Relaxed structures from a DFT study of Rh(acac)3 adsorbed on Rh(111) precovered with 3.8 CO per nm²

They can include metastable forms and reference structures, such as a clean host or a free molecule. Learned potentials proposed many of the starting structures, and made any amorphous part.

A slab (C6O6Rh100), relaxed in rev-vdW-DF2 with the first 50 atoms held:
112
Lattice="13.4753 0 0 -6.7377 11.67 0 0 0 25" pbc="T T F"
Rh 0 1.556 6
Rh 2.695 1.556 6
Rh 5.39 1.556 6
Rh 8.085 1.556 6
Rh 10.78 1.556 6
Rh -1.347 3.89 6
Rh 1.348 3.89 6
Rh 4.043 3.89 6
Rh 6.738 3.89 6
Rh 9.433 3.89 6
Rh -2.695 6.224 6
Rh 0 6.224 6
Rh 2.695 6.224 6
Rh 5.39 6.224 6
Rh 8.085 6.224 6
Rh -4.043 8.558 6
Rh -1.347 8.558 6
Rh 1.348 8.558 6
Rh 4.043 8.558 6
Rh 6.738 8.558 6
Rh -5.39 10.892 6
Rh -2.695 10.892 6
Rh 0 10.892 6
Rh 2.695 10.892 6
Rh 5.39 10.892 6
Rh 1.348 0.778 8.2
Rh 4.043 0.778 8.2
Rh 6.738 0.778 8.2
Rh 9.433 0.778 8.2
Rh 12.128 0.778 8.2
Rh 0 3.112 8.2
Rh 2.695 3.112 8.2
Rh 5.39 3.112 8.2
Rh 8.085 3.112 8.2
Rh 10.78 3.112 8.2
Rh -1.347 5.446 8.2
Rh 1.348 5.446 8.2
Rh 4.043 5.446 8.2
Rh 6.738 5.446 8.2
Rh 9.433 5.446 8.2
Rh -2.695 7.78 8.2
Rh 0 7.78 8.2
Rh 2.695 7.78 8.2
Rh 5.39 7.78 8.2
Rh 8.085 7.78 8.2
Rh -4.043 10.114 8.2
Rh -1.347 10.114 8.2
Rh 1.348 10.114 8.2
Rh 4.043 10.114 8.2
Rh 6.738 10.114 8.2
Rh 0.001 0.003 10.355
Rh 5.392 -0.001 10.357
Rh 8.082 0.002 10.353
Rh 10.78 0 10.364
Rh -1.343 2.334 10.355
Rh 1.347 2.334 10.367
Rh 4.042 2.34 10.356
Rh 6.739 2.334 10.368
Rh 9.428 2.335 10.355
Rh -2.696 4.668 10.355
Rh 0.002 4.664 10.355
Rh 2.693 4.666 10.355
Rh 5.388 4.666 10.352
Rh 8.081 4.664 10.356
Rh -4.041 7.008 10.356
Rh -1.351 7.005 10.355
Rh 1.348 7.002 10.364
Rh 4.042 7.011 10.359
Rh 6.738 7.002 10.364
Rh -5.389 9.338 10.352
Rh -2.695 9.335 10.368
Rh -0.003 9.338 10.354
Rh 2.701 9.333 10.358
Rh 5.382 9.332 10.359
Rh -4.048 11.667 10.356
Rh -1.367 3.901 12.526
Rh 4.042 3.923 12.515
Rh 9.449 3.902 12.521
Rh -2.698 6.203 12.521
Rh 4.04 8.559 12.505
Rh -5.419 10.875 12.515
Rh 0.024 10.878 12.514
Rh 2.721 1.541 12.594
Rh 5.361 1.54 12.597
Rh -0.006 1.554 12.592
Rh 8.09 1.555 12.591
Rh 10.78 1.588 12.597
Rh 1.346 3.895 12.592
Rh 6.734 3.896 12.591
Rh -0.027 6.208 12.596
Rh 2.71 6.209 12.598
Rh 5.371 6.21 12.596
Rh 8.111 6.209 12.601
Rh -4.05 8.557 12.59
Rh -1.344 8.554 12.591
Rh 1.342 8.584 12.598
Rh 6.74 8.582 12.596
Rh -2.696 10.924 12.597
Rh 2.67 10.884 12.598
Rh 5.411 10.886 12.597
C 10.775 0.008 13.959
C 1.34 2.338 13.963
C 6.747 2.34 13.962
C 1.338 7.003 13.959
C 6.742 7 13.96
C -2.695 9.325 13.962
O 10.776 0.012 15.144
O 1.352 2.331 15.148
O 6.732 2.334 15.146
O 1.334 6.999 15.144
O 6.738 7.002 15.145
O -2.698 9.34 15.146

A slab (C6O6Rh100), relaxed in rev-vdW-DF2 with the first 50 atoms held:
112
Lattice="13.4753 0 0 -6.7377 11.67 0 0 0 25" pbc="T T F"
Rh 0 1.556 6
Rh 2.695 1.556 6
Rh 5.39 1.556 6
Rh 8.085 1.556 6
Rh 10.78 1.556 6
Rh -1.347 3.89 6
Rh 1.348 3.89 6
Rh 4.043 3.89 6
Rh 6.738 3.89 6
Rh 9.433 3.89 6
Rh -2.695 6.224 6
Rh 0 6.224 6
Rh 2.695 6.224 6
Rh 5.39 6.224 6
Rh 8.085 6.224 6
Rh -4.043 8.558 6
Rh -1.347 8.558 6
Rh 1.348 8.558 6
Rh 4.043 8.558 6
Rh 6.738 8.558 6
Rh -5.39 10.892 6
Rh -2.695 10.892 6
Rh 0 10.892 6
Rh 2.695 10.892 6
Rh 5.39 10.892 6
Rh 1.348 0.778 8.2
Rh 4.043 0.778 8.2
Rh 6.738 0.778 8.2
Rh 9.433 0.778 8.2
Rh 12.128 0.778 8.2
Rh 0 3.112 8.2
Rh 2.695 3.112 8.2
Rh 5.39 3.112 8.2
Rh 8.085 3.112 8.2
Rh 10.78 3.112 8.2
Rh -1.347 5.446 8.2
Rh 1.348 5.446 8.2
Rh 4.043 5.446 8.2
Rh 6.738 5.446 8.2
Rh 9.433 5.446 8.2
Rh -2.695 7.78 8.2
Rh 0 7.78 8.2
Rh 2.695 7.78 8.2
Rh 5.39 7.78 8.2
Rh 8.085 7.78 8.2
Rh -4.043 10.114 8.2
Rh -1.347 10.114 8.2
Rh 1.348 10.114 8.2
Rh 4.043 10.114 8.2
Rh 6.738 10.114 8.2
Rh 0.008 0.001 10.37
Rh 2.683 0.001 10.371
Rh 10.781 0.007 10.376
Rh 1.34 2.343 10.371
Rh 4.037 2.337 10.36
Rh 6.741 2.339 10.357
Rh 9.446 2.334 10.37
Rh 12.122 2.332 10.376
Rh -2.689 4.676 10.373
Rh 0.004 4.666 10.371
Rh 2.684 4.671 10.371
Rh 5.383 4.678 10.371
Rh 8.089 4.668 10.36
Rh -4.04 7 10.374
Rh -1.351 6.993 10.373
Rh 1.346 7.009 10.376
Rh 4.046 6.995 10.37
Rh 6.734 7.003 10.377
Rh -5.393 9.339 10.377
Rh -2.694 9.333 10.36
Rh 0.007 9.325 10.369
Rh 2.69 9.332 10.376
Rh 5.385 9.339 10.358
Rh -1.35 11.665 10.357
Rh 1.351 11.668 10.355
Rh -0.001 1.558 12.521
Rh 2.714 1.558 12.522
Rh 5.395 1.554 12.522
Rh 8.066 1.554 12.524
Rh -1.351 3.889 12.521
Rh 4.051 3.873 12.522
Rh 6.741 3.874 12.523
Rh 9.414 3.891 12.524
Rh 0 6.228 12.521
Rh 2.693 6.224 12.521
Rh 8.082 6.219 12.523
Rh -4.04 8.564 12.523
Rh -1.358 8.574 12.524
Rh 4.051 8.573 12.525
Rh 6.733 8.561 12.524
Rh -2.68 10.897 12.523
Rh -0.008 10.91 12.524
Rh 2.686 10.898 12.525
Rh 5.382 10.877 12.525
Rh 10.775 1.553 12.713
Rh 1.353 3.887 12.715
Rh -2.699 6.226 12.712
Rh 5.392 6.222 12.711
Rh 1.347 8.565 12.713
Rh -5.386 10.892 12.711
C 10.783 1.577 14.548
C -2.682 6.211 14.548
C 5.331 6.218 14.546
C 1.325 8.56 14.549
C -5.408 10.951 14.546
C 1.312 3.917 14.551
O 10.791 1.592 15.703
O 1.285 3.937 15.705
O -2.669 6.198 15.702
O 5.291 6.216 15.699
O 1.312 8.555 15.703
O -5.422 10.99 15.699

A slab (C6O6Rh100), relaxed in rev-vdW-DF2 with the first 50 atoms held:
112
Lattice="13.4753 0 0 -6.7377 11.67 0 0 0 25" pbc="T T F"
Rh 0 1.556 6
Rh 2.695 1.556 6
Rh 5.39 1.556 6
Rh 8.085 1.556 6
Rh 10.78 1.556 6
Rh -1.347 3.89 6
Rh 1.348 3.89 6
Rh 4.043 3.89 6
Rh 6.738 3.89 6
Rh 9.433 3.89 6
Rh -2.695 6.224 6
Rh 0 6.224 6
Rh 2.695 6.224 6
Rh 5.39 6.224 6
Rh 8.085 6.224 6
Rh -4.043 8.558 6
Rh -1.347 8.558 6
Rh 1.348 8.558 6
Rh 4.043 8.558 6
Rh 6.738 8.558 6
Rh -5.39 10.892 6
Rh -2.695 10.892 6
Rh 0 10.892 6
Rh 2.695 10.892 6
Rh 5.39 10.892 6
Rh 1.348 0.778 8.2
Rh 4.043 0.778 8.2
Rh 6.738 0.778 8.2
Rh 9.433 0.778 8.2
Rh 12.128 0.778 8.2
Rh 0 3.112 8.2
Rh 2.695 3.112 8.2
Rh 5.39 3.112 8.2
Rh 8.085 3.112 8.2
Rh 10.78 3.112 8.2
Rh -1.347 5.446 8.2
Rh 1.348 5.446 8.2
Rh 4.043 5.446 8.2
Rh 6.738 5.446 8.2
Rh 9.433 5.446 8.2
Rh -2.695 7.78 8.2
Rh 0 7.78 8.2
Rh 2.695 7.78 8.2
Rh 5.39 7.78 8.2
Rh 8.085 7.78 8.2
Rh -4.043 10.114 8.2
Rh -1.347 10.114 8.2
Rh 1.348 10.114 8.2
Rh 4.043 10.114 8.2
Rh 6.738 10.114 8.2
Rh 0 0.007 10.356
Rh 2.692 0.005 10.354
Rh 5.388 0.001 10.363
Rh 8.086 0.008 10.356
Rh 10.782 0.002 10.367
Rh -1.348 2.335 10.354
Rh 1.344 2.336 10.367
Rh 4.037 2.335 10.355
Rh 6.741 2.332 10.354
Rh 9.435 2.332 10.354
Rh -2.694 4.667 10.365
Rh -0.001 4.668 10.354
Rh 2.689 4.665 10.356
Rh 5.39 4.668 10.354
Rh 8.084 4.67 10.355
Rh -1.344 7.001 10.354
Rh 1.346 7 10.367
Rh 4.041 7.011 10.357
Rh 6.738 7.002 10.366
Rh 9.43 7.002 10.355
Rh -5.39 9.336 10.354
Rh -2.692 9.334 10.354
Rh -0.006 9.332 10.356
Rh 2.697 9.335 10.357
Rh 5.382 9.333 10.357
Rh 8.086 1.585 12.515
Rh 4.067 3.909 12.526
Rh 6.735 3.864 12.522
Rh -1.372 8.543 12.515
Rh -4.021 8.573 12.522
Rh 4.041 8.559 12.501
Rh -5.394 10.861 12.526
Rh -0.011 1.555 12.587
Rh 2.702 1.552 12.588
Rh 5.385 1.584 12.593
Rh 10.779 1.557 12.592
Rh -1.349 3.891 12.593
Rh 1.343 3.9 12.588
Rh 9.4 3.88 12.594
Rh -0.002 6.225 12.592
Rh 2.72 6.207 12.6
Rh 5.366 6.211 12.594
Rh 8.085 6.224 12.591
Rh -2.703 6.257 12.595
Rh 1.345 8.591 12.595
Rh 6.737 8.585 12.594
Rh -2.722 10.883 12.593
Rh 0.016 10.883 12.591
Rh 2.665 10.877 12.595
Rh 5.417 10.879 12.6
C 5.365 0.015 13.955
C 10.785 0.001 13.961
C 1.349 2.333 13.961
C 10.761 4.679 13.959
C 1.349 6.997 13.961
C 6.733 7.005 13.959
O 5.384 0.003 15.14
O 1.351 2.331 15.146
O 10.764 4.676 15.144
O 1.352 7.006 15.146
O 6.73 7.006 15.144
O 4.039 11.659 15.146

A slab (C6O6Rh100), relaxed in rev-vdW-DF2 with the first 50 atoms held:
112
Lattice="13.4753 0 0 -6.7377 11.67 0 0 0 25" pbc="T T F"
Rh 0 1.556 6
Rh 2.695 1.556 6
Rh 5.39 1.556 6
Rh 8.085 1.556 6
Rh 10.78 1.556 6
Rh -1.347 3.89 6
Rh 1.348 3.89 6
Rh 4.043 3.89 6
Rh 6.738 3.89 6
Rh 9.433 3.89 6
Rh -2.695 6.224 6
Rh 0 6.224 6
Rh 2.695 6.224 6
Rh 5.39 6.224 6
Rh 8.085 6.224 6
Rh -4.043 8.558 6
Rh -1.347 8.558 6
Rh 1.348 8.558 6
Rh 4.043 8.558 6
Rh 6.738 8.558 6
Rh -5.39 10.892 6
Rh -2.695 10.892 6
Rh 0 10.892 6
Rh 2.695 10.892 6
Rh 5.39 10.892 6
Rh 1.348 0.778 8.2
Rh 4.043 0.778 8.2
Rh 6.738 0.778 8.2
Rh 9.433 0.778 8.2
Rh 12.128 0.778 8.2
Rh 0 3.112 8.2
Rh 2.695 3.112 8.2
Rh 5.39 3.112 8.2
Rh 8.085 3.112 8.2
Rh 10.78 3.112 8.2
Rh -1.347 5.446 8.2
Rh 1.348 5.446 8.2
Rh 4.043 5.446 8.2
Rh 6.738 5.446 8.2
Rh 9.433 5.446 8.2
Rh -2.695 7.78 8.2
Rh 0 7.78 8.2
Rh 2.695 7.78 8.2
Rh 5.39 7.78 8.2
Rh 8.085 7.78 8.2
Rh -4.043 10.114 8.2
Rh -1.347 10.114 8.2
Rh 1.348 10.114 8.2
Rh 4.043 10.114 8.2
Rh 6.738 10.114 8.2
Rh 2.683 0 10.372
Rh -1.347 2.332 10.36
Rh 1.346 2.343 10.368
Rh 4.038 2.336 10.36
Rh 6.739 2.335 10.357
Rh 9.435 2.335 10.354
Rh -2.69 4.678 10.371
Rh 0.009 4.671 10.367
Rh 2.687 4.672 10.37
Rh 5.382 4.68 10.372
Rh 8.085 4.673 10.355
Rh -4.039 7.001 10.374
Rh -1.35 6.996 10.373
Rh 1.349 7.005 10.37
Rh 4.045 7.001 10.375
Rh 6.733 7.004 10.377
Rh -2.692 9.333 10.358
Rh 0.01 9.326 10.372
Rh 2.686 9.337 10.402
Rh 5.382 9.333 10.357
Rh 8.082 9.339 10.377
Rh -6.731 11.666 10.372
Rh -1.343 11.663 10.362
Rh 1.358 11.659 10.371
Rh 4.042 11.664 10.368
Rh -0.016 1.558 12.524
Rh 2.713 1.558 12.523
Rh 5.393 1.554 12.523
Rh 8.075 1.576 12.524
Rh 10.784 1.575 12.523
Rh -1.358 3.871 12.519
Rh 4.051 3.872 12.521
Rh 6.745 3.874 12.521
Rh 9.422 3.878 12.525
Rh -0.003 6.217 12.518
Rh 2.695 6.218 12.522
Rh 8.085 6.217 12.524
Rh -4.04 8.562 12.522
Rh -1.363 8.574 12.525
Rh 4.059 8.563 12.527
Rh 6.736 8.561 12.527
Rh -2.68 10.898 12.523
Rh -0.022 10.909 12.526
Rh 5.393 10.892 12.525
Rh 1.349 3.881 12.713
Rh -2.699 6.221 12.709
Rh 5.396 6.221 12.711
Rh 1.335 8.546 12.711
Rh -5.386 10.893 12.71
Rh 2.702 10.916 12.71
C 1.339 3.903 14.55
C -2.679 6.225 14.545
C 5.359 6.219 14.546
C 1.19 8.309 14.528
C -5.399 10.92 14.545
C 2.813 11.125 14.532
O 1.334 3.918 15.704
O -2.664 6.227 15.699
O 5.335 6.219 15.7
O 1.112 8.167 15.672
O -5.407 10.935 15.7
O 2.88 11.24 15.68

A slab (C21H21O12Rh101), relaxed in rev-vdW-DF2 with the first 50 atoms held:
155
Lattice="13.4753 0 0 -6.7377 11.67 0 0 0 30" pbc="T T F"
Rh 0 1.556 6
Rh 2.695 1.556 6
Rh 5.39 1.556 6
Rh 8.085 1.556 6
Rh 10.78 1.556 6
Rh -1.347 3.89 6
Rh 1.348 3.89 6
Rh 4.043 3.89 6
Rh 6.738 3.89 6
Rh 9.433 3.89 6
Rh -2.695 6.224 6
Rh 0 6.224 6
Rh 2.695 6.224 6
Rh 5.39 6.224 6
Rh 8.085 6.224 6
Rh -4.043 8.558 6
Rh -1.347 8.558 6
Rh 1.348 8.558 6
Rh 4.043 8.558 6
Rh 6.738 8.558 6
Rh -5.39 10.892 6
Rh -2.695 10.892 6
Rh 0 10.892 6
Rh 2.695 10.892 6
Rh 5.39 10.892 6
Rh 1.348 0.778 8.2
Rh 4.043 0.778 8.2
Rh 6.738 0.778 8.2
Rh 9.433 0.778 8.2
Rh 12.128 0.778 8.2
Rh 0 3.112 8.2
Rh 2.695 3.112 8.2
Rh 5.39 3.112 8.2
Rh 8.085 3.112 8.2
Rh 10.78 3.112 8.2
Rh -1.347 5.446 8.2
Rh 1.348 5.446 8.2
Rh 4.043 5.446 8.2
Rh 6.738 5.446 8.2
Rh 9.433 5.446 8.2
Rh -2.695 7.78 8.2
Rh 0 7.78 8.2
Rh 2.695 7.78 8.2
Rh 5.39 7.78 8.2
Rh 8.085 7.78 8.2
Rh -4.043 10.114 8.2
Rh -1.347 10.114 8.2
Rh 1.348 10.114 8.2
Rh 4.043 10.114 8.2
Rh 6.738 10.114 8.2
Rh 9.439 2.329 10.347
Rh 2.691 0 10.367
Rh 5.388 0.013 10.368
Rh -1.341 2.329 10.371
Rh 1.338 2.327 10.36
Rh 4.048 2.337 10.362
Rh 6.732 2.34 10.363
Rh -2.685 4.662 10.363
Rh 0 4.668 10.369
Rh 2.706 4.669 10.367
Rh 5.393 4.665 10.36
Rh 8.081 4.662 10.369
Rh -1.36 6.999 10.364
Rh 1.333 6.997 10.36
Rh 4.034 7.014 10.368
Rh 6.72 6.991 10.388
Rh 9.408 6.993 10.389
Rh -2.706 9.334 10.366
Rh -0.009 9.342 10.364
Rh 2.68 9.336 10.352
Rh 5.375 9.34 10.369
Rh 8.079 9.328 10.364
Rh 1.351 11.668 10.364
Rh 4.05 11.663 10.368
Rh 6.728 11.666 10.377
Rh 5.393 1.611 12.501
Rh 9.46 3.887 12.509
Rh 2.675 6.248 12.5
Rh 5.342 6.261 12.509
Rh -4.078 8.546 12.505
Rh 1.347 8.537 12.502
Rh 6.754 8.562 12.511
Rh 0.003 1.524 12.6
Rh 10.777 1.538 12.572
Rh 2.701 1.608 12.596
Rh 8.087 1.571 12.571
Rh 1.394 3.887 12.581
Rh -2.726 6.228 12.589
Rh 8.077 6.231 12.604
Rh 3.949 8.572 12.626
Rh -5.379 10.902 12.588
Rh 2.683 10.895 12.583
Rh -1.34 3.884 12.686
Rh 4.084 3.929 12.671
Rh 6.795 3.88 12.673
Rh -0.012 6.247 12.695
Rh -1.361 8.586 12.675
Rh 5.414 10.806 12.689
Rh -2.683 10.904 12.678
Rh -0.022 10.898 12.678
C 2.696 0.038 13.994
C 8.088 0.066 13.98
C 12.068 2.241 13.982
C 0.2 4.71 14.028
C -1.509 7.093 14.05
C -1.342 10.168 14.132
O 4.834 5.967 14.507
O 6.418 8.71 14.498
C 4.762 4.571 14.633
C 5.497 9.76 14.615
C 6.073 3.901 14.703
C 7.386 4.502 14.705
O 7.631 5.86 14.686
C 4.085 9.288 14.672
H 3.385 10.144 14.726
H 9.5 3.979 14.805
H 6.036 2.885 15.114
O 2.595 0.124 15.178
O 8.204 0.119 15.171
O 12.027 2.204 15.173
O 0.273 4.657 15.213
O -1.613 7.012 15.23
H 8.387 2.67 15.348
C 8.541 3.756 15.325
O -1.338 10.157 15.315
H 2.73 4.583 15.384
H 6.936 11.147 15.481
H 3.574 3.026 15.586
C 3.697 4.119 15.609
H 1.612 9.003 15.611
Rh 6.202 6.993 15.652
C 3.687 8.378 15.742
C 5.927 10.758 15.668
H 5.222 11.594 15.737
H 1.887 7.242 15.777
C 2.236 8.24 16.095
H 8.687 4.134 16.354
O 4.507 7.749 16.478
H 4.005 4.424 16.625
O 7.629 7.989 16.638
H 5.945 10.228 16.64
O 6.096 5.513 17
H -3.125 7.977 17.245
H 2.113 8.291 17.187
C 8.317 7.465 17.58
H -4.116 9.322 17.833
C 6.946 5.402 17.964
C -3.93 8.246 17.95
H 6.723 3.282 18.199
C 8.017 6.255 18.239
C 6.706 4.189 18.824
H -3.592 8.022 18.968
H 8.673 5.971 19.059
H 5.704 4.253 19.274
H 7.454 4.095 19.619

A slab (C21H21O12Rh101), relaxed in rev-vdW-DF2 with the first 50 atoms held:
155
Lattice="13.4753 0 0 -6.7377 11.67 0 0 0 30" pbc="T T F"
Rh 0 1.556 6
Rh 2.695 1.556 6
Rh 5.39 1.556 6
Rh 8.085 1.556 6
Rh 10.78 1.556 6
Rh -1.347 3.89 6
Rh 1.348 3.89 6
Rh 4.043 3.89 6
Rh 6.738 3.89 6
Rh 9.433 3.89 6
Rh -2.695 6.224 6
Rh 0 6.224 6
Rh 2.695 6.224 6
Rh 5.39 6.224 6
Rh 8.085 6.224 6
Rh -4.043 8.558 6
Rh -1.347 8.558 6
Rh 1.348 8.558 6
Rh 4.043 8.558 6
Rh 6.738 8.558 6
Rh -5.39 10.892 6
Rh -2.695 10.892 6
Rh 0 10.892 6
Rh 2.695 10.892 6
Rh 5.39 10.892 6
Rh 1.348 0.778 8.2
Rh 4.043 0.778 8.2
Rh 6.738 0.778 8.2
Rh 9.433 0.778 8.2
Rh 12.128 0.778 8.2
Rh 0 3.112 8.2
Rh 2.695 3.112 8.2
Rh 5.39 3.112 8.2
Rh 8.085 3.112 8.2
Rh 10.78 3.112 8.2
Rh -1.347 5.446 8.2
Rh 1.348 5.446 8.2
Rh 4.043 5.446 8.2
Rh 6.738 5.446 8.2
Rh 9.433 5.446 8.2
Rh -2.695 7.78 8.2
Rh 0 7.78 8.2
Rh 2.695 7.78 8.2
Rh 5.39 7.78 8.2
Rh 8.085 7.78 8.2
Rh -4.043 10.114 8.2
Rh -1.347 10.114 8.2
Rh 1.348 10.114 8.2
Rh 4.043 10.114 8.2
Rh 6.738 10.114 8.2
Rh 9.442 2.329 10.346
Rh 1.347 7.002 10.344
Rh -0.005 9.347 10.348
Rh 2.685 -0.001 10.365
Rh 5.385 0.015 10.366
Rh 8.086 0.001 10.361
Rh 13.47 0.005 10.382
Rh -1.339 2.329 10.363
Rh 1.349 2.336 10.372
Rh 4.045 2.344 10.379
Rh 6.737 2.344 10.365
Rh -2.695 4.665 10.366
Rh 0.006 4.66 10.372
Rh 2.713 4.657 10.375
Rh 5.392 4.664 10.367
Rh 8.078 4.664 10.374
Rh -1.359 6.999 10.364
Rh 4.037 7.019 10.371
Rh 6.725 6.996 10.383
Rh 9.407 6.997 10.382
Rh -2.702 9.335 10.362
Rh 2.688 9.34 10.358
Rh 5.377 9.34 10.366
Rh 8.075 9.343 10.363
Rh 4.057 11.664 10.36
Rh 9.421 3.868 12.504
Rh 2.645 6.232 12.508
Rh 5.341 6.283 12.501
Rh 1.301 8.527 12.506
Rh 6.761 8.557 12.504
Rh -5.414 10.886 12.5
Rh 10.791 1.546 12.562
Rh 5.37 1.574 12.578
Rh 8.086 1.583 12.567
Rh 1.393 3.905 12.591
Rh -2.71 6.211 12.591
Rh -0.002 6.226 12.609
Rh 8.088 6.233 12.592
Rh -4.046 8.556 12.589
Rh -1.33 8.583 12.596
Rh 3.943 8.574 12.645
Rh 0.01 10.882 12.591
Rh 2.7 10.899 12.581
Rh -0.008 1.55 12.682
Rh 2.71 1.558 12.668
Rh -1.358 3.91 12.669
Rh 6.778 3.884 12.679
Rh 4.095 3.987 12.7
Rh 5.415 10.812 12.675
Rh -2.699 10.907 12.674
C 8.058 0.042 13.929
C 1.404 2.305 14.034
C 11.928 2.379 14.033
C -1.333 5.517 14.03
C -2.69 9.305 14.001
C 4.121 0.772 14.067
O 4.893 6.057 14.499
O 6.472 8.742 14.495
C 4.774 4.666 14.646
C 5.559 9.802 14.606
C 6.064 3.956 14.722
C 7.388 4.531 14.72
O 7.659 5.882 14.689
C 4.142 9.346 14.687
H 3.451 10.209 14.737
H 9.489 3.971 14.833
O 8.086 0.051 15.129
H 5.999 2.948 15.146
O 4.235 0.847 15.248
O 11.824 2.326 15.216
O 1.341 2.387 15.217
O -1.366 5.616 15.214
O -2.696 9.188 15.185
C 8.525 3.763 15.344
H 2.727 4.716 15.339
H 8.35 2.68 15.363
H -6.425 11.175 15.386
C 3.699 4.298 15.64
C 6.035 10.82 15.621
H 12.097 0.012 15.682
H 3.6 3.212 15.745
Rh 6.253 7.044 15.667
H 1.917 7.378 15.698
H 1.697 9.148 15.745
C 3.749 8.447 15.768
C 2.3 8.318 16.133
H 8.669 4.136 16.375
O 4.571 7.814 16.5
H 3.977 4.728 16.617
H 6.073 10.323 16.608
O 7.645 8.037 16.706
O 6.121 5.554 17.001
H 2.195 8.242 17.223
H -3.172 8.118 17.545
C 8.267 7.537 17.705
C 6.922 5.445 18.006
H -4.249 9.423 18.049
H 6.713 3.321 18.206
C -4.041 8.354 18.18
C 7.954 6.321 18.346
C 6.659 4.22 18.84
H 5.637 4.266 19.246
H 8.563 6.052 19.207
H -3.789 8.136 19.224
H 7.372 4.126 19.666

A slab (C21H21O12Rh101), relaxed in rev-vdW-DF2 with the first 50 atoms held:
155
Lattice="13.4753 0 0 -6.7377 11.67 0 0 0 30" pbc="T T F"
Rh 0 1.556 6
Rh 2.695 1.556 6
Rh 5.39 1.556 6
Rh 8.085 1.556 6
Rh 10.78 1.556 6
Rh -1.347 3.89 6
Rh 1.348 3.89 6
Rh 4.043 3.89 6
Rh 6.738 3.89 6
Rh 9.433 3.89 6
Rh -2.695 6.224 6
Rh 0 6.224 6
Rh 2.695 6.224 6
Rh 5.39 6.224 6
Rh 8.085 6.224 6
Rh -4.043 8.558 6
Rh -1.347 8.558 6
Rh 1.348 8.558 6
Rh 4.043 8.558 6
Rh 6.738 8.558 6
Rh -5.39 10.892 6
Rh -2.695 10.892 6
Rh 0 10.892 6
Rh 2.695 10.892 6
Rh 5.39 10.892 6
Rh 1.348 0.778 8.2
Rh 4.043 0.778 8.2
Rh 6.738 0.778 8.2
Rh 9.433 0.778 8.2
Rh 12.128 0.778 8.2
Rh 0 3.112 8.2
Rh 2.695 3.112 8.2
Rh 5.39 3.112 8.2
Rh 8.085 3.112 8.2
Rh 10.78 3.112 8.2
Rh -1.347 5.446 8.2
Rh 1.348 5.446 8.2
Rh 4.043 5.446 8.2
Rh 6.738 5.446 8.2
Rh 9.433 5.446 8.2
Rh -2.695 7.78 8.2
Rh 0 7.78 8.2
Rh 2.695 7.78 8.2
Rh 5.39 7.78 8.2
Rh 8.085 7.78 8.2
Rh -4.043 10.114 8.2
Rh -1.347 10.114 8.2
Rh 1.348 10.114 8.2
Rh 4.043 10.114 8.2
Rh 6.738 10.114 8.2
Rh 1.341 7.01 10.35
Rh 2.683 9.339 10.347
Rh 2.692 0.001 10.369
Rh 5.39 0.014 10.363
Rh 8.084 0.002 10.366
Rh 13.465 0.001 10.39
Rh -1.34 2.327 10.367
Rh 1.348 2.329 10.368
Rh 4.044 2.333 10.358
Rh 6.733 2.333 10.371
Rh 9.445 2.325 10.351
Rh 0.002 4.665 10.352
Rh 2.708 4.66 10.367
Rh 5.39 4.659 10.358
Rh 8.077 4.66 10.374
Rh 10.78 4.659 10.357
Rh -1.359 7.006 10.361
Rh 4.038 7.017 10.366
Rh 6.723 6.991 10.39
Rh 9.405 6.987 10.385
Rh -2.704 9.332 10.359
Rh 5.378 9.341 10.373
Rh 8.076 9.336 10.383
Rh -0.011 9.351 10.363
Rh 4.058 11.662 10.364
Rh 9.45 3.89 12.51
Rh 1.363 3.952 12.523
Rh 2.649 6.243 12.504
Rh 5.332 6.265 12.504
Rh 6.728 8.541 12.519
Rh 1.325 8.561 12.498
Rh 10.802 1.542 12.571
Rh 2.678 1.62 12.602
Rh 5.354 1.591 12.566
Rh 8.11 1.595 12.569
Rh -1.343 3.899 12.588
Rh -2.719 6.212 12.591
Rh 0.004 6.206 12.603
Rh 8.077 6.234 12.601
Rh -4.049 8.564 12.591
Rh -1.335 8.553 12.597
Rh 3.942 8.57 12.627
Rh -5.381 10.893 12.593
Rh 2.692 10.896 12.573
Rh 0.011 1.555 12.716
Rh 4.072 3.94 12.659
Rh 6.779 3.88 12.669
Rh 5.405 10.801 12.683
Rh -2.696 10.892 12.654
Rh -0.017 10.902 12.708
C 5.259 0.073 14.037
C 8.191 0.083 13.964
C 12.04 2.367 14.002
C -1.353 6.989 13.96
C -4.023 10.042 14.031
C 1.427 1.546 14.155
O 4.806 5.975 14.49
O 6.402 8.697 14.513
C 4.729 4.58 14.616
C 5.492 9.754 14.622
C 6.037 3.905 14.704
C 7.35 4.505 14.715
O 7.595 5.861 14.699
C 4.074 9.298 14.671
H 3.386 10.162 14.723
H 9.46 3.977 14.829
H 5.993 2.89 15.116
O 8.29 0.127 15.157
O 5.265 0.251 15.213
O 11.908 2.45 15.184
O -1.369 6.996 15.153
O -4.094 10.029 15.214
O 1.507 1.557 15.331
C 8.498 3.754 15.341
H 2.659 4.519 15.253
H 8.341 2.668 15.358
H 6.963 11.07 15.528
H 3.59 3.045 15.637
C 3.642 4.139 15.572
H 1.59 9.036 15.568
Rh 6.154 6.984 15.664
C 3.656 8.391 15.734
C 5.923 10.76 15.668
H 5.271 11.643 15.672
H 1.843 7.278 15.778
C 2.2 8.278 16.077
H 8.635 4.126 16.373
O 4.457 7.743 16.475
H 3.869 4.551 16.57
O 7.54 7.966 16.715
H 5.852 10.264 16.655
O 6.01 5.488 16.991
H 2.069 8.358 17.166
H -3.256 8.013 17.4
C 8.197 7.432 17.673
C 6.833 5.354 17.975
H -4.286 9.296 18.045
C -4.076 8.221 18.108
H 6.619 3.228 18.153
C 7.891 6.206 18.298
C 6.572 4.12 18.798
H 8.523 5.911 19.133
H -3.75 7.947 19.118
H 5.553 4.165 19.211
H 7.29 4.014 19.618
